Relaxed structures: amorphous La30B27Si23Al20 oxynitride with 50% N

A learned potential made each cell by melting and quenching, and DFT then relaxed it at 0 K.

A cell of the glass, with its volume free (Al9B12La13N28O29Si10), relaxed in r2SCAN+rVV10:
101
Lattice="11.1773 0 0 0 11.1773 0 0 0 11.1773" pbc="T T T"
O 10.459 8.098 0.022
N 8.582 1.225 0.069
N 1.915 7.784 0.429
N 7.726 3.78 0.618
O 10.122 10.558 0.604
La 4.105 6.913 0.814
Si 8.063 5.471 1.03
La 3.636 11.034 0.976
Si 8.711 2.447 1.28
N 9.76 5.652 1.338
Al 9.99 9.056 1.619
N 10.278 2.925 1.706
La 5.214 3.112 1.684
O 8.339 8.345 1.678
Si 1.545 8.487 1.927
O 1.528 10.138 1.863
O 3.626 4.836 2.024
O 5.178 9.011 2.032
N 5.305 0.872 2.228
Si 10.395 4.48 2.339
N 2.334 2.107 2.414
N 7.261 6.194 2.364
La 0.13 0.819 2.481
La 7.175 10.43 2.486
O 8.2 1.588 2.592
Al 2.212 4.021 2.621
O 0.07 8.132 2.575
B 7.74 7.566 2.68
O 0.721 4.902 2.774
O 2.779 7.954 2.83
O 9.712 10.179 3.081
Al 4.166 8.834 3.472
B 2.748 2.293 3.765
N 6.703 3.56 3.81
O 9.503 4.712 3.764
Al 7.757 5.11 3.77
Si 4.92 0.68 3.882
O 7.666 8.14 3.935
N 3.829 10.541 4.069
Al 7.542 1.952 4.194
N 4.022 2.062 4.508
N 2.281 3.539 4.49
N 6.476 0.504 4.639
O 4.719 7.624 4.616
La 10.441 8.949 4.869
B 3.646 3.441 4.959
N 10.983 1.007 5.073
Si 6.072 4.136 5.277
La 0.448 5.089 5.293
O 8.838 2.252 5.365
N 4.434 4.534 5.426
O 7.074 5.517 5.389
B 10.17 2.084 5.609
Al 3.996 6.346 5.597
N 1.641 9.113 5.689
Al 2.953 10.442 5.668
B 0.927 0.849 5.834
B 1.937 7.832 5.84
N 2.206 6.526 5.886
La 6.436 8.161 6.164
N 9.932 6.546 6.365
O 10.732 3.03 6.498
N 1.938 0.601 6.623
O 6.467 3.233 6.565
O 4.238 10.179 6.876
La 5.838 0.727 6.998
La 8.652 4.388 7.033
O 4.955 6.651 7.053
O 9.765 8.956 7.092
B 9.407 7.521 7.247
O 7.2 10.101 7.346
La 4.928 4.665 8.248
N 8.275 7.586 8.242
Al 8.527 9.487 8.285
O 4.664 2.193 8.58
La 2.552 10.061 8.649
La 0.172 1.85 8.792
O 8.026 2.376 8.861
N 7.148 5.01 8.857
O 1.031 8.454 9.031
N 10.032 3.972 9.386
O 1.29 4.098 9.404
Si 7.334 6.66 9.352
N 8.861 10.824 9.526
B 11.136 4.779 9.616
O 6.201 0.747 9.69
Si 7.807 1.03 9.726
O 1.527 0.63 9.822
B 5.062 1.66 9.756
N 5.901 7.435 9.834
Al 8.25 3.918 9.907
B 2.402 4.641 9.897
B 5.199 8.579 9.916
N 0.043 6.113 10.089
N 3.535 5.146 10.229
N 4.317 9.515 10.23
Si 0.796 7.665 10.375
N 8.267 6.358 10.754
B 9.302 11.15 10.9
O 4.497 1.873 10.951
Si 9.913 6.53 11.096

A cell of the glass, with its volume free (Al9B12La14N29O29Si10), relaxed in r2SCAN+rVV10:
103
Lattice="11.0062 0 0 0 11.0062 0 0 0 11.0062" pbc="T T T"
La 6.556 0.53 0.18
N 8.405 9.087 0.177
N 4.12 7.49 0.382
O 2.104 10.378 0.511
La 0.226 0.854 0.605
Si 3.921 2.574 0.824
N 5.62 2.858 0.806
O 10.661 9.065 0.893
N 4.711 9.98 0.867
B 0.439 4.023 1.143
B 4.843 8.555 1.09
N 2.98 4.059 1.194
La 1.789 8.102 1.431
La 5.279 5.603 1.574
Si 3.341 10.735 1.608
N 0.865 5.276 1.812
Al 9.032 9.546 1.829
O 0.086 2.942 1.89
O 9.513 5.824 1.897
N 3.412 1.384 1.962
B 2.333 5.059 1.972
O 9.547 0.173 2.129
O 5.666 8.042 2.071
O 7.765 3.785 2.194
Si 6.338 2.841 2.339
B 10.793 6.113 2.391
O 6.783 1.356 2.827
Si 8.355 5.221 2.893
N 3.077 5.879 2.945
N 2.926 9.782 2.98
N 0.03 7.266 3.205
O 8.151 8.913 3.183
O 5.367 3.691 3.321
N 7.026 6.124 3.35
Al 6.68 7.926 3.521
La 9.357 2.132 3.629
La 2.255 2.679 3.84
O 0.94 0.499 3.903
O 9.225 4.654 4.133
B 2.371 6.006 4.076
Si 1.88 10.228 4.229
B 0.834 7.404 4.352
La 5.267 10.917 4.412
N 1.107 8.727 4.916
N 1.468 6.186 5.038
N 5.856 8.658 4.994
La 9.521 9.437 5.078
O 8.881 0.533 5.175
O 0.35 2.978 5.315
La 6.261 4.667 5.287
O 7.667 2.908 5.393
O 3.723 4.048 5.453
N 3.605 1.629 5.613
N 2.673 10.396 5.805
La 10.372 4.962 6.062
O 3.403 7.793 6.249
Al 7.834 1.436 6.277
B 3.966 2.888 6.278
Si 2.161 8.843 6.325
O 6.393 0.462 6.384
B 3.1 0.601 6.506
Si 5.127 8.082 6.453
N 5.489 6.436 6.879
O 9.769 8.005 7.002
O 10.51 10.474 7.084
La 3.135 5.443 7.259
La 0.526 1.722 7.431
O 8.326 5.625 7.419
N 4.398 3.138 7.604
O 8.609 1.788 7.783
N 5.117 9.163 7.769
N 2.864 0.796 7.913
N 1.38 8.675 7.852
Si 10.714 9.091 7.87
Al 6.121 10.674 7.947
O 10.31 3.672 8.053
Al 6.797 6.322 8.102
N 0.459 6.343 8.266
Al 9.482 6.768 8.494
O 1.758 4.015 8.592
Si 4.055 1.836 8.728
B 1.325 7.37 8.697
N 7.73 10.409 8.836
O 7.735 7.576 8.89
Al 8.979 0.721 9.104
N 5.295 0.753 9.195
Al 0.158 4.758 9.175
O 10.716 0.653 9.443
La 8.223 3.703 9.353
N 9.983 8.683 9.401
La 3.474 9.823 9.377
Si 8.185 8.99 9.497
N 6.35 5.271 9.579
B 5.051 5.241 9.66
O 9.596 5.512 9.808
N 3.734 5.463 9.892
N 2.184 7.484 9.856
N 3.336 2.35 10.232
Al 2.49 3.946 10.215
B 3.358 6.87 10.345
O 8.533 1.673 10.544
O 0.634 3.908 10.772
B 9.823 8.891 10.831

A cell of the glass, with its volume free (Al8B12La13N29O28Si11), relaxed in r2SCAN+rVV10:
101
Lattice="10.8267 0 0 0 10.8267 0 0 0 10.8267" pbc="T T T"
La 7.123 0.702 0.011
N 6.832 5.494 0.117
La 3.492 2.003 0.27
Si 0.473 10.204 0.255
O 1.967 4.125 0.397
La 4.579 6.841 0.453
Al 6.031 4.037 0.907
N 7.023 8.894 0.892
O 2.104 6.896 0.98
N 9.702 10.148 1.028
La 0.114 2.821 1.116
Si 8.767 8.682 1.111
N 9.547 4.861 1.322
O 1.591 9.585 1.319
O 4.582 4.739 1.615
O 4.951 0.972 1.828
O 8.626 1.853 1.778
B 6.555 9.605 2.026
O 6.914 3.479 2.313
Al 2.044 8.155 2.268
O 2.384 2.466 2.354
O 7.425 10.583 2.517
Al 9.367 0.328 2.588
B 8.034 2.773 2.631
B 9.987 5.043 2.623
O 8.924 8.073 2.613
La 2.583 5.002 2.732
O 0.155 1.102 2.832
N 5.351 9.372 2.81
N 3.632 7.496 2.91
O 0.353 4.301 2.974
Si 4.718 0.13 3.196
O 0.717 7.494 3.208
B 4.897 7.984 3.195
Al 1.795 1.253 3.482
Si 9.999 7.342 3.635
O 3.16 0.098 3.719
O 5.985 7.255 3.721
N 9.449 5.758 3.832
O 8.516 2.923 3.903
La 6.998 5.174 4.189
O 9.228 10.464 4.268
O 5.535 0.476 4.621
La 7.212 9.189 4.638
B 10.185 9.649 4.917
N 9.719 8.239 5.086
La 10.537 3.753 5.199
N 1.687 1.889 5.279
N 0.605 10.105 5.371
O 5.935 3.808 5.604
N 2.199 4.411 5.672
La 7.413 1.951 5.826
B 2.436 3.007 5.92
Si 0.657 0.763 6.172
La 3.742 0.369 6.344
O 10.043 1.507 6.273
B 1.775 5.679 6.293
Al 9.478 6.945 6.339
N 7.772 6.183 6.645
N 2.718 6.739 6.587
O 5.155 6.988 6.599
N 0.278 5.832 6.656
O 3.449 2.6 6.788
N 8.754 3.587 6.787
B 3.855 7.577 6.844
N 7.053 8.908 6.982
La 4.419 4.66 7.234
La 1.193 8.595 7.181
Si 6.643 7.322 7.325
N 3.759 8.939 7.375
O 7.165 0.438 7.551
N 1.247 0.453 7.718
Si 8.137 4.798 7.72
B 7.516 9.97 7.84
N 9.913 7.594 8.005
Si 10.637 6.026 8.375
La 10.168 2.372 8.494
N 6.682 4.426 8.652
O 1.329 3.597 8.778
N 9.324 5.097 9
N 6.416 6.971 9.006
Si 3.943 9.499 9.035
B 1.8 0.488 9.056
N 8.258 9.666 9.107
N 3.233 0.205 9.217
N 1.131 6.193 9.383
Si 9.59 8.544 9.351
O 8.038 2.49 9.55
B 6.83 3.194 9.525
O 3.612 5.087 9.467
B 6.599 5.635 9.539
O 5.469 9.568 9.649
Si 2.015 4.764 9.703
N 0.375 9.025 9.806
O 3.195 8.29 9.885
Al 6.935 8.533 9.896
N 0.972 0.867 10.303
Al 1.567 7.678 10.327
N 5.796 2.741 10.424
N 9.003 7.584 10.664
Al 8.754 5.722 10.792

A cell of the glass, with its volume free (Al9B12La13N28O29Si10), relaxed in r2SCAN+rVV10:
101
Lattice="11.0573 0 0 0 11.0573 0 0 0 11.0573" pbc="T T T"
O 5.707 5.511 0.056
B 2.199 10.359 0.06
La 5.895 3.239 0.151
N 2.572 9.016 0.424
Si 3.268 1.46 0.689
La 7.417 10.667 0.728
Si 8.989 3.781 1.149
O 8.722 5.408 1.078
O 9.943 10.362 1.06
N 2.563 0.07 1.334
O 10.603 3.486 1.432
La 6.842 6.862 1.495
B 2.846 9.724 1.678
O 6.619 1.524 1.756
O 3.89 2.451 1.862
N 4.34 6.936 2.434
B 9.938 10.3 2.421
O 6.699 8.977 2.478
N 8.219 3.181 2.615
O 5.808 4.568 2.743
B 7.237 2.079 2.827
N 3.111 9.221 2.991
O 3.132 4.584 3.145
N 8.653 10.71 3.053
Si 3.11 2.951 3.202
N 11.007 9.732 3.243
Si 4.544 5.476 3.312
B 3.582 7.843 3.262
O 1.603 2.512 3.369
O 7.677 6.146 3.609
Si 7.832 9.29 3.601
La 10.514 2.13 3.703
Al 7.324 4.429 3.696
N 9.082 8.1 3.846
B 10.46 8.584 3.886
N 6.876 1.646 4.187
B 8.803 6.702 4.189
Al 1.565 9.256 4.155
O 3.987 2.325 4.44
N 3.119 7.484 4.612
La 4.68 10.817 4.601
O 0.373 7.911 4.654
Al 8.09 0.333 4.865
La 1.104 5.482 4.958
N 4.751 5.585 4.983
N 9.624 5.969 5.054
N 7.126 9.826 5.063
O 9.75 0.624 5.291
N 7.655 3.942 5.482
B 3.79 6.489 5.464
N 10.636 3.612 5.578
Si 6.867 2.434 5.706
N 2.211 9.99 5.734
Si 9.248 4.538 5.925
Si 3.778 2.486 6.105
O 7.191 7.442 6.245
Al 3.309 8.534 6.188
B 2.178 0.249 6.356
O 2.666 3.597 6.419
Si 6.545 8.938 6.444
O 7.497 1.107 6.534
N 4.892 9.333 6.475
N 3.461 0.898 6.628
N 5.422 2.808 6.599
O 1.026 0.94 6.718
La 9.731 7.71 6.829
Al 10.374 0.511 6.903
N 3.492 6.74 6.881
La 5.987 5.515 7.009
N 0.982 5.959 7.254
O 9.028 5.075 7.489
O 10.226 9.939 7.535
La 0.657 3.266 7.705
B 2.334 6.445 7.733
O 9.694 1.873 7.849
B 5.755 2.578 8.038
N 7.168 9.505 7.968
Al 7.434 0.277 8.19
O 5.918 1.281 8.512
O 5.959 3.668 8.802
La 4.127 10.761 8.821
O 6.697 6.913 8.861
Al 0.63 6.221 9.108
N 2.373 6.719 9.158
O 10.292 7.32 9.193
Si 6.817 8.476 9.316
Al 9.266 1.864 9.635
N 8.367 0.288 9.743
La 8.58 5.581 9.728
O 0.194 4.691 9.915
La 10.395 9.811 9.881
N 1.731 10.977 9.921
O 5.39 8.988 9.998
N 11.01 1.77 10.071
B 1.269 1.299 10.227
O 7.877 8.433 10.592
N 8.459 3.227 10.676
O 4.558 1.106 10.799
La 3.889 7.142 10.767
N 2.129 2.358 10.857
Al 0.502 3.287 11.001

A cell of the glass, with its volume free (Al9B12La14N29O29Si10), relaxed in r2SCAN+rVV10:
103
Lattice="11.0807 0 0 0 11.0807 0 0 0 11.0807" pbc="T T T"
Al 2.625 4.489 0.132
Al 4.834 6.572 0.534
Si 9.366 1.442 0.609
N 3.264 7.62 0.631
N 2.145 2.867 0.83
N 9.152 5.015 0.861
N 10.936 0.845 1.007
O 0.839 7.681 0.965
B 2.046 6.96 1.122
La 5.249 10.177 1.064
O 3.369 0.491 1.237
N 2.023 5.617 1.542
N 9.973 8.989 1.462
O 6.159 1.25 1.596
La 11.062 3.565 1.717
La 7.133 3.665 1.652
La 8.399 7.281 1.663
B 0.295 8.838 1.675
Si 2.844 1.862 1.951
O 5.725 6.107 1.961
N 8.882 2.131 2.158
Si 0.426 0.162 2.448
N 1.177 9.71 2.412
O 1.635 1.24 3.001
N 4.064 2.447 2.991
Si 5.496 1.388 3.079
N 6.63 8.624 3.1
Al 8.916 0.941 3.467
Al 5.834 7.001 3.502
N 5.118 10.912 3.63
O 10.46 0.189 3.731
B 4.957 3.342 3.712
La 2.612 5.296 3.832
N 6.256 2.713 3.912
O 7.293 6.001 4.022
O 4.061 7.492 3.964
Si 6.451 9.941 4.124
O 4.723 4.591 4.219
N 9.921 6.606 4.33
La 2.779 10.34 4.338
N 0.18 4.304 4.395
B 10.567 5.448 4.43
N 7.876 10.957 4.451
Si 8.438 6.238 5.193
La 10.033 9.224 5.329
O 2.37 3.325 5.373
Si 4.03 7.463 5.632
Si 0.765 3.378 5.735
O 1.125 9.248 5.69
B 7.358 11.031 5.808
O 5.611 7.003 5.859
N 6.383 9.932 5.943
O 0.118 1.915 6.022
O 3.043 6.218 5.972
O 8.187 7.68 6.004
La 6.261 4.205 6.068
O 2.621 0.816 6.272
N 8.4 5.015 6.328
N 3.671 8.828 6.53
Al 3.36 2.387 6.552
Al 6.631 8.271 6.569
N 7.572 1.006 6.769
B 6.333 1.509 6.889
N 5.097 1.953 6.881
O 0.551 4.145 7.202
Al 1.932 8.894 7.248
Al 1.047 0.72 7.254
O 10.464 10.941 7.489
O 10.239 8.595 7.725
O 3.004 3.469 7.916
La 9.585 2.382 8.032
La 4.566 10.505 8.004
O 1.895 10.429 8.139
O 6.474 8.147 8.299
B 10.466 9.795 8.318
O 7.492 3.333 8.351
La 3.342 5.932 8.365
O 1.657 7.586 8.382
N 5.613 5.205 8.461
La 7.854 5.933 8.486
Si 1.459 3.549 8.564
N 0.935 1.944 8.72
B 6.91 2.84 9.463
O 9.639 4.932 9.49
O 6.778 1.515 9.714
N 1.521 4.803 9.712
La 11.064 6.932 9.73
O 10.728 9.867 9.698
B 5.371 4.693 9.757
Si 6.9 8.619 9.84
N 6.422 10.255 9.882
B 7.276 0.288 10.165
N 3.556 9.737 10.158
N 8.465 8.148 10.273
La 1.625 0.395 10.44
O 6.301 3.727 10.364
N 9.438 2.812 10.644
N 4.308 5.112 10.645
B 9.374 4.256 10.718
B 3.266 8.674 10.837
N 8.492 0.182 10.915
O 5.907 7.79 10.888
Al 9.411 9.646 10.922

A cell of the glass, with its volume free (Al10B12La13N29O29Si10), relaxed in r2SCAN+rVV10:
103
Lattice="11.0018 0 0 0 11.0018 0 0 0 11.0018" pbc="T T T"
B 1.307 9.892 0.26
La 3.109 1.698 0.742
O 0.874 2.892 1.023
O 7.398 8.844 1.114
O 9.023 10.877 1.085
Al 6.042 7.587 1.31
La 9.592 2.054 1.43
O 5.468 2.648 1.397
Al 3.253 9.261 1.457
N 0.651 9.975 1.485
O 2.424 7.67 1.581
La 9.749 8.349 1.832
O 4.908 8.843 1.825
N 1.106 5.39 2.021
Si 1.352 3.754 2.328
O 8.612 6.211 2.381
B 1.277 10.82 2.429
O 2.92 3.328 2.613
N 2.735 10.75 2.614
N 6.103 6.35 2.668
La 6.938 10.513 2.667
Si 1.855 6.708 2.791
B 7.422 5.981 3.033
N 0.35 0.707 3.151
O 7.749 1.883 3.299
La 4.986 4.177 3.354
N 0.359 3.278 3.63
N 0.544 7.492 3.618
O 8.43 9.091 3.555
O 3.1 6.214 3.758
B 0.225 1.929 3.977
La 10.113 5.43 4.16
Si 3.278 10.64 4.247
O 7.571 5.205 4.274
B 6.981 1.596 4.419
N 4.922 10.202 4.41
B 10.998 0.154 4.456
La 4.687 7.704 4.628
O 2.574 9.092 4.648
O 5.875 2.366 4.79
Si 1.012 8.539 4.846
N 0.091 9.938 5.122
N 7.262 0.4 5.189
N 2.822 0.878 5.299
N 10.79 1.375 5.257
B 7.495 5.99 5.577
La 8.772 8.978 5.802
Si 5.878 10.573 5.776
O 4.3 4.025 5.879
La 1.658 3.284 6.006
N 8.716 6.535 6.015
O 10.637 4.338 6.107
N 6.136 6.101 6.114
O 0.907 7.789 6.303
O 6.391 9.111 6.359
Al 5.044 2.38 6.52
La 8.844 2.097 6.635
Al 0.206 0.092 6.758
Si 3.21 0.592 6.918
Si 5.451 4.755 6.872
O 3.676 7.931 6.96
N 5.033 0.445 7.068
N 9.529 10.649 7.326
N 6.354 3.409 7.434
Al 2.098 8.461 7.417
N 3.217 2.165 7.626
N 2.053 10.401 7.562
O 0.117 1.673 7.767
La 10.059 5.618 7.878
O 4.624 5.321 8.218
La 5.511 7.704 8.153
O 9.075 3.569 8.312
O 1.369 4.115 8.395
B 8.654 10.599 8.421
N 7.755 0.817 8.691
Al 5.925 0.412 8.819
Si 2.347 2.879 8.934
Al 7.449 3.92 8.943
O 1.418 7.734 8.914
N 7.863 5.725 9.015
B 0.114 1.593 9.162
N 8.64 9.555 9.448
Al 1.901 10.745 9.366
O 5.822 9.779 9.459
N 1.495 1.542 9.707
B 8.464 1.631 9.666
Si 4.408 4.801 9.787
B 0.463 8.253 9.794
B 7.28 6.434 9.937
N 9.926 1.355 9.97
N 0.427 9.71 10.041
O 5.268 1.448 10.118
N 3.257 3.638 10.147
O 5.871 4.143 10.206
Al 7.175 9.083 10.365
N 7.771 2.596 10.533
O 3.95 6.154 10.529
N 6.452 7.303 10.509
O 10.779 7.339 10.535
Al 9.798 10.537 10.499
La 1.711 5.738 10.695
Si 6.109 2.619 10.914
N 2.711 10.153 10.913
